Relaxed crystal structures

SrLaO (C2/m), relaxed in r2SCAN+rVV10:
{"group": "C2/m", "cell": {"a": 26.379, "b": 4.157, "c": 8.178, "beta": 92.16}, "sites": [["Sr", "4i", 0.0631, 0, 0.35], ["Sr", "4i", 0.4285, 0, 0.1452], ["La", "4i", 0.2051, 0, 0.1171], ["La", "4i", 0.206, 0, 0.622], ["O", "4i", 0.2515, 0, 0.8754], ["O", "4i", 0.2497, 0, 0.3747]]}

Nb2Fe3Co (P63/mmc), relaxed in r2SCAN+rVV10:
{"group": "P6_3/mmc", "cell": {"a": 4.864, "c": 7.871}, "sites": [["Nb", "4f", "1/3", "2/3", 0.0557], ["Fe", "6h", 0.8314, 0.6628, 0.25], ["Co", "2a", 0, 0, 0]]}

Nb2Fe3Co (P63/mmc), relaxed in PBEsol:
{"group": "P6_3/mmc", "cell": {"a": 4.696, "c": 7.81}, "sites": [["Nb", "4f", "1/3", "2/3", 0.0652], ["Fe", "6h", 0.8309, 0.6618, 0.25], ["Co", "2a", 0, 0, 0]]}

Mn3FeCo4 (P4/mmm), relaxed in r2SCAN+rVV10:
{"group": "P4/mmm", "cell": {"a": 2.831, "c": 11.34}, "sites": [["Mn", "1a", 0, 0, 0], ["Mn", "2g", 0, 0, 0.2494], ["Fe", "1b", 0, 0, 0.5], ["Co", "2h", 0.5, 0.5, 0.1241], ["Co", "2h", 0.5, 0.5, 0.3787]]}

GdCoAl5 (P4/mmm), relaxed in r2SCAN+rVV10:
{"group": "P4/mmm", "cell": {"a": 4.178, "c": 6.841}, "sites": [["Gd", "1a", 0, 0, 0], ["Co", "1b", 0, 0, 0.5], ["Al", "1c", 0.5, 0.5, 0], ["Al", "4i", 0, 0.5, 0.3126]]}

MnNiP2 (Pmc21), relaxed in r2SCAN+rVV10:
{"group": "Pmc2_1", "cell": {"a": 3.238, "b": 5.695, "c": 5.168}, "sites": [["Mn", "2a", 0, 0.0576, 0], ["Ni", "2b", 0.5, 0.4545, -0.0065], ["P", "2a", 0, 0.3219, 0.683], ["P", "2b", 0.5, 0.1711, 0.3012]]}

Mn2Al (I4/mmm), relaxed in r2SCAN+rVV10:
{"group": "I4/mmm", "cell": {"a": 2.74, "c": 10.65}, "sites": [["Mn", "4e", 0, 0, 0.3323], ["Al", "2a", 0, 0, 0]]}

GdCoAl5 (Cmcm), relaxed in r2SCAN+rVV10:
{"group": "Cmcm", "cell": {"a": 4.077, "b": 18.748, "c": 6.77}, "sites": [["Gd", "4c", 0, 0.1402, 0.25], ["Co", "4c", 0, 0.7638, 0.25], ["Al", "8f", 0, 0.2931, 0.0608], ["Al", "4c", 0, 0.8863, 0.25], ["Al", "4a", 0, 0, 0], ["Al", "4c", 0, 0.4902, 0.25]]}

Mn2Al (I4/mmm), no spin, relaxed in r2SCAN+rVV10:
{"group": "I4/mmm", "cell": {"a": 2.768, "c": 8.786}, "sites": [["Mn", "4e", 0, 0, 0.3227], ["Al", "2a", 0, 0, 0]]}
